Relaxed structures from a DFT study of interstitial O at the prismatic ⟨a⟩ edge dislocation in Ti (P63/mmc)

They can include metastable forms and reference structures, such as a clean host or a free molecule. Learned potentials proposed many of the starting structures, and made any amorphous part.

The defect in the dipole's cell (OTi648), relaxed in PBEsol with the first 418 atoms held:
649
Lattice="39.0903 0 0 1.3669 30.2865 0 0 0 9.1859" pbc="T T T"
Ti 35.373 1.464 0.001
Ti 38.375 1.549 0.001
Ti 2.349 1.72 0.001
Ti 17.387 1.731 0.001
Ti 5.351 1.794 0.001
Ti 8.366 1.8 0.001
Ti 11.387 1.804 0.001
Ti 14.396 1.802 0.001
Ti 30.874 3.868 0.001
Ti 33.861 3.909 0.001
Ti 21.937 4.013 0.001
Ti 36.849 3.979 0.001
Ti 0.764 4.079 0.001
Ti 18.945 4.115 0.001
Ti 3.854 4.269 0.001
Ti 6.862 4.295 0.001
Ti 9.87 4.295 0.001
Ti 12.877 4.305 0.001
Ti 15.878 4.289 0.001
Ti 26.432 6.398 0.001
Ti 29.382 6.362 0.001
Ti 32.337 6.375 0.001
Ti 35.302 6.436 0.001
Ti 23.477 6.478 0.001
Ti 38.282 6.525 0.001
Ti 2.228 6.642 0.002
Ti 20.506 6.574 0.001
Ti 17.483 6.685 0.001
Ti 5.391 6.898 0.001
Ti 8.375 6.884 0.002
Ti 11.351 6.891 0.001
Ti 14.333 6.92 0.001
Ti 27.943 8.894 0.002
Ti 30.827 8.877 0.002
Ti 33.71 8.913 0.002
Ti 25.071 8.961 0.001
Ti 36.578 9 0.001
Ti 22.211 9.059 0.001
Ti 39.423 9.109 0.001
Ti 19.377 9.171 0.001
Ti 3.113 9.296 0.001
Ti 16.602 9.344 0.001
Ti 5.839 9.607 0.001
Ti 8.523 9.632 0
Ti 11.192 9.638 0.001
Ti 13.875 9.627 0
Ti 29.385 11.42 0.002
Ti 32.224 11.43 0.001
Ti 26.554 11.479 0.002
Ti 35.054 11.508 0.001
Ti 23.729 11.575 0.001
Ti 37.869 11.627 0.001
Ti 20.923 11.703 0.001
Ti 1.561 11.802 0.001
Ti 18.141 11.864 0.001
Ti 4.327 12.024 0.001
Ti 15.372 12.058 0
Ti 7.117 12.158 0
Ti 9.85 12.176 0
Ti 12.583 12.172 0
Ti 36.386 14.142 0.001
Ti 39.161 14.312 0.001
Ti 19.621 14.385 0.001
Ti 2.85 14.49 0
Ti 16.836 14.532 0
Ti 5.649 14.619 0
Ti 14.035 14.642 0
Ti 8.451 14.713 0
Ti 11.234 14.721 0
Ti 37.693 16.821 0.001
Ti 1.383 16.986 0.001
Ti 4.19 17.102 0
Ti 15.478 17.134 0
Ti 7.008 17.199 0
Ti 12.66 17.216 0
Ti 9.834 17.254 0
Ti 38.987 19.47 0.001
Ti 2.712 19.585 0
Ti 5.546 19.679 0
Ti 8.393 19.742 0
Ti 14.098 19.705 0
Ti 11.25 19.751 0
Ti 1.205 22.046 0.001
Ti 4.048 22.139 0
Ti 6.919 22.209 0
Ti 9.806 22.24 0
Ti 12.693 22.23 0
Ti 15.567 22.177 0
Ti 2.381 24.583 0.001
Ti 5.343 24.656 0.001
Ti 8.299 24.703 0.001
Ti 11.252 24.716 0.001
Ti 14.201 24.69 0
Ti 39.858 26.967 0.001
Ti 3.774 27.076 0.001
Ti 6.763 27.138 0.001
Ti 15.732 27.129 0.001
Ti 9.754 27.17 0.001
Ti 12.748 27.167 0.001
Ti 38.268 29.313 0.001
Ti 2.236 29.48 0.001
Ti 5.241 29.573 0.001
Ti 8.236 29.614 0.001
Ti 11.249 29.623 0.001
Ti 14.257 29.614 0.001
Ti 17.243 29.571 0.001
Ti 36.899 0.769 2.298
Ti 0.867 0.935 2.298
Ti 3.864 1.004 2.298
Ti 6.856 1.041 2.298
Ti 9.875 1.048 2.298
Ti 12.889 1.037 2.298
Ti 15.872 0.995 2.297
Ti 32.376 3.125 2.298
Ti 35.368 3.178 2.298
Ti 20.412 3.292 2.297
Ti 38.373 3.281 2.298
Ti 2.346 3.454 2.298
Ti 5.339 3.489 2.298
Ti 8.357 3.471 2.298
Ti 11.383 3.473 2.298
Ti 14.395 3.491 2.297
Ti 17.376 3.454 2.297
Ti 24.949 5.619 2.298
Ti 27.9 5.572 2.298
Ti 30.854 5.567 2.298
Ti 33.814 5.604 2.298
Ti 22 5.694 2.297
Ti 36.776 5.669 2.298
Ti 0.678 5.772 2.298
Ti 19.022 5.796 2.297
Ti 3.771 5.925 2.298
Ti 6.843 5.861 2.298
Ti 9.865 5.852 2.298
Ti 12.887 5.869 2.298
Ti 15.95 5.94 2.297
Ti 29.377 8.042 2.298
Ti 23.627 8.146 2.298
Ti 26.494 8.072 2.298
Ti 32.266 8.056 2.298
Ti 35.148 8.111 2.298
Ti 20.787 8.239 2.297
Ti 38.002 8.199 2.298
Ti 1.756 8.311 2.298
Ti 7.156 8.42 2.299
Ti 9.861 8.409 2.297
Ti 12.566 8.43 2.298
Ti 17.958 8.35 2.297
Ti 4.507 8.522 2.297
Ti 15.214 8.545 2.297
Ti 27.948 10.547 2.298
Ti 30.805 10.533 2.298
Ti 25.107 10.613 2.298
Ti 33.66 10.571 2.298
Ti 22.278 10.708 2.297
Ti 36.501 10.655 2.298
Ti 19.467 10.822 2.297
Ti 39.325 10.765 2.298
Ti 3.027 10.933 2.298
Ti 8.491 11.031 2.296
Ti 11.216 11.036 2.297
Ti 16.682 10.976 2.297
Ti 5.783 11.106 2.297
Ti 13.925 11.126 2.296
Ti 35.032 13.135 2.298
Ti 37.844 13.247 2.298
Ti 20.94 13.322 2.297
Ti 1.539 13.408 2.297
Ti 18.159 13.468 2.297
Ti 4.312 13.583 2.297
Ti 15.382 13.616 2.296
Ti 7.101 13.678 2.296
Ti 9.845 13.676 2.296
Ti 12.59 13.691 2.296
Ti 39.16 15.911 2.297
Ti 2.842 16.089 2.297
Ti 16.836 16.133 2.297
Ti 5.642 16.208 2.297
Ti 14.029 16.231 2.296
Ti 8.444 16.283 2.297
Ti 11.225 16.29 2.296
Ti 1.352 18.601 2.297
Ti 4.16 18.729 2.297
Ti 6.988 18.82 2.297
Ti 12.653 18.835 2.297
Ti 15.484 18.76 2.297
Ti 9.82 18.866 2.297
Ti 2.621 21.239 2.297
Ti 5.482 21.335 2.297
Ti 8.358 21.395 2.297
Ti 11.242 21.402 2.297
Ti 14.12 21.357 2.297
Ti 39.953 23.716 2.297
Ti 3.851 23.811 2.297
Ti 15.668 23.847 2.297
Ti 6.816 23.886 2.297
Ti 9.772 23.919 2.297
Ti 12.721 23.905 2.297
Ti 2.291 26.268 2.297
Ti 5.279 26.346 2.297
Ti 8.265 26.399 2.297
Ti 11.247 26.414 2.297
Ti 14.226 26.38 2.297
Ti 39.85 28.698 2.297
Ti 3.764 28.789 2.297
Ti 6.75 28.849 2.297
Ti 15.731 28.833 2.297
Ti 9.744 28.885 2.297
Ti 12.745 28.879 2.297
Ti 35.373 1.464 4.594
Ti 38.375 1.549 4.594
Ti 2.349 1.72 4.594
Ti 17.387 1.73 4.594
Ti 5.351 1.794 4.594
Ti 8.366 1.8 4.594
Ti 11.387 1.803 4.594
Ti 14.396 1.802 4.594
Ti 30.874 3.868 4.594
Ti 33.861 3.909 4.594
Ti 21.937 4.013 4.594
Ti 36.849 3.979 4.594
Ti 0.764 4.079 4.594
Ti 18.945 4.115 4.594
Ti 3.854 4.269 4.594
Ti 6.862 4.295 4.594
Ti 9.87 4.295 4.594
Ti 12.877 4.305 4.594
Ti 15.878 4.289 4.594
Ti 26.432 6.398 4.594
Ti 29.382 6.362 4.594
Ti 32.337 6.375 4.594
Ti 35.302 6.436 4.594
Ti 23.477 6.478 4.594
Ti 38.282 6.525 4.594
Ti 2.228 6.642 4.595
Ti 20.506 6.574 4.594
Ti 17.483 6.685 4.594
Ti 5.39 6.898 4.594
Ti 8.375 6.884 4.595
Ti 11.351 6.89 4.594
Ti 14.332 6.92 4.594
Ti 27.943 8.894 4.594
Ti 30.827 8.877 4.595
Ti 33.71 8.913 4.595
Ti 25.071 8.961 4.594
Ti 36.578 9 4.594
Ti 22.211 9.059 4.594
Ti 39.423 9.109 4.594
Ti 19.377 9.171 4.594
Ti 3.113 9.296 4.594
Ti 16.602 9.344 4.594
Ti 5.839 9.607 4.594
Ti 8.523 9.632 4.593
Ti 11.192 9.638 4.594
Ti 13.875 9.628 4.593
Ti 29.385 11.419 4.595
Ti 32.224 11.43 4.594
Ti 26.554 11.479 4.594
Ti 35.054 11.508 4.594
Ti 23.729 11.575 4.594
Ti 37.869 11.626 4.594
Ti 20.923 11.703 4.594
Ti 1.561 11.802 4.594
Ti 18.142 11.864 4.594
Ti 4.327 12.024 4.593
Ti 15.372 12.058 4.593
Ti 7.117 12.158 4.593
Ti 9.85 12.176 4.593
Ti 12.583 12.172 4.593
Ti 36.386 14.142 4.594
Ti 39.161 14.313 4.594
Ti 19.621 14.385 4.594
Ti 2.85 14.49 4.593
Ti 16.836 14.532 4.593
Ti 5.649 14.619 4.593
Ti 14.035 14.642 4.593
Ti 8.451 14.714 4.593
Ti 11.234 14.721 4.593
Ti 37.693 16.821 4.594
Ti 1.383 16.986 4.594
Ti 4.19 17.102 4.593
Ti 15.478 17.134 4.593
Ti 7.008 17.199 4.593
Ti 12.66 17.216 4.593
Ti 9.834 17.254 4.593
Ti 38.987 19.47 4.594
Ti 2.712 19.585 4.593
Ti 5.546 19.679 4.593
Ti 8.393 19.742 4.593
Ti 14.098 19.705 4.593
Ti 11.25 19.751 4.593
Ti 1.205 22.046 4.594
Ti 4.048 22.139 4.593
Ti 6.919 22.209 4.593
Ti 9.806 22.24 4.593
Ti 12.693 22.23 4.593
Ti 15.567 22.177 4.593
Ti 2.381 24.582 4.593
Ti 5.343 24.656 4.594
Ti 8.299 24.703 4.593
Ti 11.252 24.716 4.593
Ti 14.201 24.69 4.593
Ti 39.858 26.967 4.594
Ti 3.774 27.076 4.594
Ti 6.763 27.138 4.594
Ti 15.732 27.129 4.594
Ti 9.754 27.17 4.594
Ti 12.748 27.167 4.594
Ti 38.268 29.313 4.594
Ti 2.236 29.48 4.594
Ti 5.241 29.573 4.594
Ti 8.236 29.614 4.594
Ti 11.249 29.623 4.594
Ti 14.257 29.615 4.594
Ti 17.243 29.571 4.594
Ti 36.899 0.769 6.89
Ti 0.867 0.935 6.891
Ti 3.864 1.004 6.89
Ti 6.856 1.041 6.891
Ti 9.875 1.048 6.891
Ti 12.889 1.037 6.89
Ti 15.872 0.995 6.89
Ti 32.376 3.125 6.891
Ti 35.368 3.178 6.891
Ti 20.412 3.292 6.89
Ti 38.373 3.281 6.891
Ti 2.346 3.454 6.891
Ti 5.339 3.489 6.891
Ti 8.357 3.471 6.891
Ti 11.383 3.473 6.891
Ti 14.395 3.491 6.89
Ti 17.376 3.454 6.89
Ti 24.949 5.619 6.891
Ti 27.901 5.572 6.891
Ti 30.854 5.567 6.891
Ti 33.814 5.604 6.891
Ti 22 5.694 6.89
Ti 36.776 5.669 6.891
Ti 0.678 5.773 6.891
Ti 19.022 5.796 6.89
Ti 3.771 5.925 6.891
Ti 6.843 5.861 6.89
Ti 9.865 5.852 6.891
Ti 12.887 5.869 6.891
Ti 15.95 5.94 6.89
Ti 29.377 8.042 6.891
Ti 23.627 8.146 6.891
Ti 26.494 8.072 6.891
Ti 32.266 8.056 6.891
Ti 35.148 8.111 6.891
Ti 20.787 8.239 6.89
Ti 38.002 8.199 6.891
Ti 1.756 8.311 6.891
Ti 7.156 8.42 6.893
Ti 9.861 8.409 6.89
Ti 12.566 8.43 6.89
Ti 17.958 8.35 6.89
Ti 4.507 8.522 6.89
Ti 15.214 8.545 6.89
Ti 27.948 10.547 6.891
Ti 30.805 10.533 6.891
Ti 25.107 10.613 6.891
Ti 33.66 10.571 6.891
Ti 22.278 10.708 6.89
Ti 36.501 10.655 6.891
Ti 19.467 10.822 6.89
Ti 39.325 10.765 6.891
Ti 3.027 10.933 6.891
Ti 8.491 11.031 6.889
Ti 11.216 11.037 6.89
Ti 16.682 10.977 6.89
Ti 5.783 11.106 6.89
Ti 13.925 11.126 6.889
Ti 35.033 13.135 6.891
Ti 37.844 13.247 6.891
Ti 20.94 13.322 6.89
Ti 1.539 13.408 6.89
Ti 18.159 13.468 6.89
Ti 4.312 13.583 6.89
Ti 15.382 13.616 6.889
Ti 7.101 13.678 6.889
Ti 9.845 13.676 6.89
Ti 12.59 13.691 6.889
Ti 39.16 15.911 6.89
Ti 2.842 16.089 6.89
Ti 16.835 16.133 6.89
Ti 5.642 16.209 6.89
Ti 14.029 16.231 6.89
Ti 8.444 16.283 6.89
Ti 11.226 16.29 6.89
Ti 1.352 18.601 6.89
Ti 4.16 18.729 6.89
Ti 6.988 18.82 6.89
Ti 12.653 18.835 6.89
Ti 15.484 18.76 6.89
Ti 9.82 18.866 6.89
Ti 2.621 21.239 6.89
Ti 5.482 21.335 6.89
Ti 8.358 21.395 6.89
Ti 11.242 21.402 6.89
Ti 14.12 21.357 6.89
Ti 39.953 23.716 6.89
Ti 3.851 23.811 6.89
Ti 15.668 23.847 6.89
Ti 6.816 23.886 6.89
Ti 9.772 23.919 6.89
Ti 12.721 23.905 6.89
Ti 2.291 26.268 6.89
Ti 5.279 26.346 6.89
Ti 8.265 26.399 6.89
Ti 11.247 26.414 6.89
Ti 14.226 26.38 6.89
Ti 39.85 28.698 6.89
Ti 3.764 28.789 6.89
Ti 6.75 28.849 6.89
Ti 15.731 28.832 6.89
Ti 9.744 28.885 6.89
Ti 12.745 28.879 6.89
Ti 26.391 1.427 0.001
Ti 29.394 1.401 0.001
Ti 32.394 1.419 0.001
Ti 23.408 1.493 0.001
Ti 20.423 1.574 0.001
Ti 24.911 3.935 0.001
Ti 27.895 3.878 0.001
Ti 27.997 14 0.001
Ti 30.792 13.966 0.001
Ti 33.587 14.034 0.001
Ti 25.186 14.085 0.001
Ti 22.397 14.217 0.001
Ti 26.631 16.585 0.001
Ti 29.408 16.552 0.001
Ti 32.143 16.575 0.001
Ti 23.843 16.728 0.001
Ti 34.925 16.657 0.001
Ti 21.075 16.899 0.001
Ti 18.286 17.035 0.001
Ti 28.059 19.107 0.001
Ti 33.461 19.147 0
Ti 25.285 19.184 -0.001
Ti 30.762 19.21 0
Ti 36.207 19.308 0.001
Ti 22.542 19.39 0
Ti 19.752 19.527 0.001
Ti 16.93 19.628 0.001
Ti 34.725 21.736 0.001
Ti 29.409 21.827 0
Ti 24.049 21.859 -0.001
Ti 37.46 21.938 0.001
Ti 21.247 22.002 0
Ti 18.418 22.095 0
O 27.836 23.234 0
Ti 35.376 24.34 0.001
Ti 23.105 24.435 0
Ti 26.192 24.393 0
Ti 32.337 24.433 0
Ti 20.114 24.549 0.001
Ti 29.361 24.518 0
Ti 38.48 24.481 0.001
Ti 17.149 24.631 0.001
Ti 24.729 26.833 0.001
Ti 33.826 26.791 0.001
Ti 36.804 26.796 0.001
Ti 21.712 26.937 0.001
Ti 27.748 26.851 0
Ti 30.815 26.869 0
Ti 18.717 27.053 0.001
Ti 32.287 29.25 0.001
Ti 23.27 29.33 0.001
Ti 26.245 29.279 0.001
Ti 29.26 29.255 0.001
Ti 35.282 29.261 0.001
Ti 20.243 29.471 0.001
Ti 27.831 23.299 2.184
Ti 24.871 0.697 2.299
Ti 27.877 0.674 2.299
Ti 30.897 0.665 2.299
Ti 33.896 0.686 2.299
Ti 21.885 0.766 2.297
Ti 18.857 0.915 2.298
Ti 26.383 3.137 2.297
Ti 29.38 3.112 2.299
Ti 23.4 3.192 2.299
Ti 29.376 13.033 2.298
Ti 26.551 13.099 2.297
Ti 32.212 13.051 2.298
Ti 23.737 13.193 2.298
Ti 30.782 15.537 2.298
Ti 27.98 15.579 2.3
Ti 33.582 15.622 2.298
Ti 25.176 15.681 2.297
Ti 36.379 15.741 2.298
Ti 22.386 15.819 2.297
Ti 19.612 15.991 2.298
Ti 26.627 18.133 2.293
Ti 29.398 18.069 2.302
Ti 32.126 18.094 2.303
Ti 34.904 18.21 2.297
Ti 23.849 18.312 2.305
Ti 37.666 18.417 2.297
Ti 21.088 18.512 2.3
Ti 18.3 18.658 2.296
Ti 28.076 20.56 2.319
Ti 30.725 20.643 2.292
Ti 33.395 20.637 2.298
Ti 25.367 20.778 2.312
Ti 36.112 20.927 2.297
Ti 22.636 21.043 2.294
Ti 38.876 21.119 2.297
Ti 19.834 21.178 2.296
Ti 16.986 21.279 2.297
Ti 30.8 23.395 2.298
Ti 33.755 23.358 2.299
Ti 24.713 23.51 2.305
Ti 36.92 23.605 2.301
Ti 21.633 23.662 2.303
Ti 18.635 23.763 2.296
Ti 26.263 25.981 2.295
Ti 29.268 25.997 2.303
Ti 32.271 25.986 2.293
Ti 35.281 25.986 2.298
Ti 23.205 26.103 2.292
Ti 20.189 26.226 2.3
Ti 38.376 26.166 2.298
Ti 17.204 26.313 2.298
Ti 24.744 28.516 2.305
Ti 27.738 28.499 2.298
Ti 30.76 28.494 2.305
Ti 33.779 28.475 2.296
Ti 36.784 28.527 2.297
Ti 21.711 28.656 2.297
Ti 18.709 28.762 2.296
Ti 26.391 1.428 4.594
Ti 29.394 1.394 4.594
Ti 32.392 1.416 4.594
Ti 23.407 1.486 4.594
Ti 20.425 1.572 4.594
Ti 24.913 3.934 4.594
Ti 27.893 3.877 4.594
Ti 27.996 14.001 4.594
Ti 30.789 13.969 4.594
Ti 33.587 14.036 4.594
Ti 25.19 14.091 4.594
Ti 22.398 14.221 4.594
Ti 26.63 16.608 4.594
Ti 29.406 16.565 4.594
Ti 32.137 16.576 4.594
Ti 23.85 16.734 4.593
Ti 34.921 16.66 4.594
Ti 21.081 16.901 4.594
Ti 18.287 17.038 4.594
Ti 25.323 19.225 4.593
Ti 28.04 19.156 4.594
Ti 30.746 19.243 4.593
Ti 33.456 19.157 4.593
Ti 36.205 19.307 4.593
Ti 22.554 19.403 4.593
Ti 19.75 19.529 4.593
Ti 16.931 19.627 4.593
Ti 34.726 21.737 4.594
Ti 26.743 21.793 4.587
Ti 24.041 21.851 4.592
Ti 29.377 21.885 4.593
Ti 32.081 21.866 4.592
Ti 37.46 21.934 4.594
Ti 21.251 21.995 4.593
Ti 18.42 22.097 4.593
Ti 35.36 24.341 4.593
Ti 23.132 24.438 4.593
Ti 26.31 24.37 4.593
Ti 29.249 24.423 4.592
Ti 32.298 24.424 4.593
Ti 20.111 24.546 4.593
Ti 38.48 24.481 4.593
Ti 17.151 24.631 4.594
Ti 24.758 26.78 4.593
Ti 27.745 26.824 4.593
Ti 30.778 26.809 4.593
Ti 33.802 26.785 4.593
Ti 36.799 26.793 4.594
Ti 21.734 26.927 4.593
Ti 18.718 27.056 4.594
Ti 29.255 29.244 4.593
Ti 32.285 29.234 4.594
Ti 23.27 29.323 4.594
Ti 26.254 29.273 4.593
Ti 35.277 29.254 4.594
Ti 20.244 29.463 4.594
Ti 24.871 0.696 6.889
Ti 27.877 0.673 6.888
Ti 30.897 0.665 6.888
Ti 33.896 0.686 6.889
Ti 21.885 0.766 6.89
Ti 18.858 0.915 6.889
Ti 26.383 3.137 6.891
Ti 29.38 3.112 6.889
Ti 23.4 3.192 6.889
Ti 29.376 13.033 6.891
Ti 26.551 13.098 6.891
Ti 32.213 13.05 6.89
Ti 23.737 13.193 6.889
Ti 30.782 15.537 6.89
Ti 27.98 15.579 6.888
Ti 33.583 15.622 6.89
Ti 25.176 15.681 6.89
Ti 36.379 15.741 6.89
Ti 22.386 15.819 6.889
Ti 19.612 15.99 6.889
Ti 26.627 18.133 6.894
Ti 29.398 18.07 6.885
Ti 32.126 18.094 6.884
Ti 34.904 18.21 6.889
Ti 23.849 18.312 6.881
Ti 37.666 18.417 6.89
Ti 21.087 18.512 6.886
Ti 18.3 18.659 6.89
Ti 28.075 20.559 6.871
Ti 30.725 20.642 6.894
Ti 33.395 20.637 6.888
Ti 25.368 20.779 6.871
Ti 36.112 20.927 6.89
Ti 22.636 21.043 6.891
Ti 38.876 21.119 6.891
Ti 19.834 21.177 6.89
Ti 16.985 21.279 6.889
Ti 30.799 23.395 6.888
Ti 33.755 23.359 6.888
Ti 24.712 23.51 6.882
Ti 36.919 23.604 6.886
Ti 21.633 23.662 6.883
Ti 18.635 23.763 6.89
Ti 26.263 25.982 6.892
Ti 29.268 25.996 6.882
Ti 32.271 25.986 6.893
Ti 35.281 25.985 6.889
Ti 23.205 26.104 6.894
Ti 20.189 26.226 6.887
Ti 38.376 26.166 6.89
Ti 17.204 26.313 6.89
Ti 24.744 28.515 6.882
Ti 27.739 28.5 6.888
Ti 30.759 28.494 6.882
Ti 33.779 28.475 6.891
Ti 36.784 28.527 6.89
Ti 21.71 28.656 6.89
Ti 18.709 28.762 6.891
Ti 27.831 23.3 7.001
Ti 26.683 21.599 9.183
Ti 32.081 21.846 9.184
